Relaxed surfaces of Li2CdSnS4 (C2/m)

Miller indices refer to the conventional cell with roughly a = 13.9 Å, b = 8.0 Å, c = 6.6 Å, beta = 90.3°. A slab's termination, or an adsorbate's site, needn't be the most stable one. Unless it was free, the lattice is the bulk crystal's, which may come from another functional.

A (001) slab (4 Cd, 8 Li, 16 S and 4 Sn atoms), relaxed in r2SCAN+rVV10:
32
Lattice="7.9218 0 0 -3.9609 7.0964 0 0 0 24.939" pbc="T T F"
S 0 4.587 7.207
S 1.919 1.057 7.577
S 6.003 1.057 7.577
Cd 3.961 2.419 7.65
S 3.961 4.859 7.868
Sn 0 2.445 8.115
Li -1.765 5.798 8.213
Li 1.765 5.798 8.213
Li 2.068 1.129 10.182
Li 5.854 1.129 10.182
Sn 3.961 4.778 10.287
S 0 2.177 10.549
S 3.961 2.457 10.91
S -1.956 5.936 10.856
S 1.956 5.936 10.856
Cd 0 4.462 11.458
Cd 3.961 2.448 13.481
S 0 4.453 14.029
S 2.005 0.974 14.083
S 5.917 0.974 14.083
S 3.961 4.733 14.39
Sn 0 2.132 14.652
Li -1.893 5.781 14.757
Li 1.893 5.781 14.757
Li 2.196 1.113 16.726
Li 5.726 1.113 16.726
Sn 3.961 4.465 16.824
S 0 2.051 17.071
Cd 0 4.491 17.289
S -2.042 5.853 17.362
S 2.042 5.853 17.362
S 3.961 2.323 17.732

A (201) slab (6 Cd, 12 Li, 24 S and 6 Sn atoms), relaxed in r2SCAN+rVV10:
48
Lattice="7.9218 0 0 -3.9609 9.4652 0 0 0 28.5073" pbc="T T F"
S 3.961 0.994 7.232
Li 2.231 2.566 7.346
Li 5.691 2.566 7.346
S 0 1.717 7.453
S 1.999 4.539 8.763
S 5.923 4.539 8.763
Cd 3.961 9.325 9.061
Sn 0 3.37 9.289
Sn 3.961 0.068 9.382
S -1.943 8.194 9.903
S 1.943 8.194 9.903
Cd 3.961 3.867 10.209
S 3.961 1.61 11.266
S 0 1.974 11.279
Li 1.929 0.565 11.831
Li 5.992 0.565 11.831
Li -2.099 6.915 11.939
Li 2.099 6.915 11.939
S 3.961 5.437 12.244
S 0 5.864 12.321
Cd 0 3.589 13.292
S -1.972 8.633 13.839
S 1.972 8.633 13.839
Sn 3.961 4.16 14.254
Sn 0 7.332 14.254
S 1.989 2.859 14.668
S 5.933 2.859 14.668
Cd 3.961 7.902 15.215
S 3.961 5.627 16.186
S 0 6.055 16.264
Li -1.861 4.576 16.568
Li 1.861 4.576 16.568
Li 1.929 1.461 16.676
Li 5.992 1.461 16.676
S 0 0.053 17.229
S 3.961 0.416 17.241
Cd 0 7.625 18.298
S 2.018 3.298 18.604
S 5.904 3.298 18.604
Sn 3.961 1.958 19.125
Sn 3.961 8.121 19.219
Cd 0 2.166 19.446
S -1.962 6.953 19.745
S 1.962 6.953 19.745
S 0 0.309 21.054
Li -1.73 8.926 21.161
Li 1.73 8.926 21.161
S 3.961 1.032 21.275

A (100) slab (6 Cd, 12 Li, 24 S and 6 Sn atoms), relaxed in r2SCAN+rVV10 with the first 16 atoms held:
48
Lattice="6.3335 0 0 0 7.9218 0 0 0 33.4159" pbc="T T F"
Li 1.038 1.855 14.346
S 4.831 1.981 14.286
S 4.831 5.94 14.286
Li 1.038 6.066 14.346
S 1.447 3.961 15.324
Sn 5.379 3.961 15.487
S 1.719 0 15.662
Cd 4.265 0 15.728
Cd 2.138 3.961 17.688
S 4.684 3.961 17.754
Sn 1.024 0 17.929
S 4.956 0 18.092
S 1.572 1.98 19.13
Li 5.365 2.105 19.07
Li 5.365 5.816 19.07
S 1.572 5.942 19.13
S 4.867 1.968 6.894
S 4.867 5.954 6.894
Li 0.944 2.143 7.211
Li 0.944 5.779 7.211
S 1.428 0 8.061
Sn 5.305 0 8.181
Cd 4.387 3.961 8.382
S 1.796 3.961 8.468
Cd 2.118 0 10.446
S 4.679 0 10.49
Sn 1.07 3.961 10.749
S 4.987 3.961 10.804
Li 5.333 1.862 11.886
Li 5.333 6.059 11.886
S 1.593 1.964 11.956
S 1.593 5.958 11.956
S 4.81 1.997 21.46
Li 1.07 2.098 21.53
Li 1.07 5.823 21.53
S 4.81 5.925 21.46
S 1.416 0 22.612
Sn 5.333 0 22.667
S 1.724 3.961 22.925
Cd 4.285 3.961 22.97
S 4.607 0 24.947
Cd 2.016 0 25.034
Sn 1.098 3.961 25.235
S 4.975 3.961 25.355
Li 5.459 1.818 26.205
Li 5.459 6.104 26.205
S 1.536 1.993 26.521
S 1.536 5.928 26.521

A (001) slab (6 Cd, 12 Li, 24 S and 6 Sn atoms), relaxed in r2SCAN+rVV10 with the first 16 atoms held:
48
Lattice="7.9218 0 0 -3.9609 7.0964 0 0 0 31.2722" pbc="T T F"
Cd 3.961 2.464 13.523
S 0 4.486 13.962
S 1.98 1.017 14.076
S 5.942 1.017 14.076
S 3.961 4.822 14.237
Sn 0 2.213 14.635
Li -1.855 5.796 14.656
Li 1.855 5.796 14.656
Li 2.105 1.052 16.616
Li 5.816 1.052 16.616
Sn 3.961 4.635 16.637
S 0 2.026 17.035
S -1.981 5.831 17.197
S 1.981 5.831 17.197
S 3.961 2.362 17.31
Cd 0 4.384 17.749
S 0 4.572 7.195
S 1.926 1.047 7.549
S 5.996 1.047 7.549
Cd 3.961 2.417 7.589
S 3.961 4.849 7.838
Sn 0 2.425 8.089
Li -1.77 5.787 8.189
Li 1.77 5.787 8.189
Li 2.077 1.131 10.146
Li 5.845 1.131 10.146
Sn 3.961 4.761 10.261
S 0 2.157 10.521
S -1.956 5.93 10.814
S 1.956 5.93 10.814
S 3.961 2.455 10.922
Cd 0 4.449 11.399
Cd 3.961 2.399 19.873
S 0 4.393 20.35
S 2.005 0.918 20.459
S 5.917 0.918 20.459
S 3.961 4.691 20.751
Sn 0 2.087 21.011
Li -1.884 5.717 21.126
Li 1.884 5.717 21.126
Li 2.191 1.061 23.083
Li 5.73 1.061 23.083
Sn 3.961 4.423 23.183
S 0 1.999 23.435
Cd 0 4.431 23.683
S -2.035 5.801 23.723
S 2.035 5.801 23.723
S 3.961 2.276 24.077
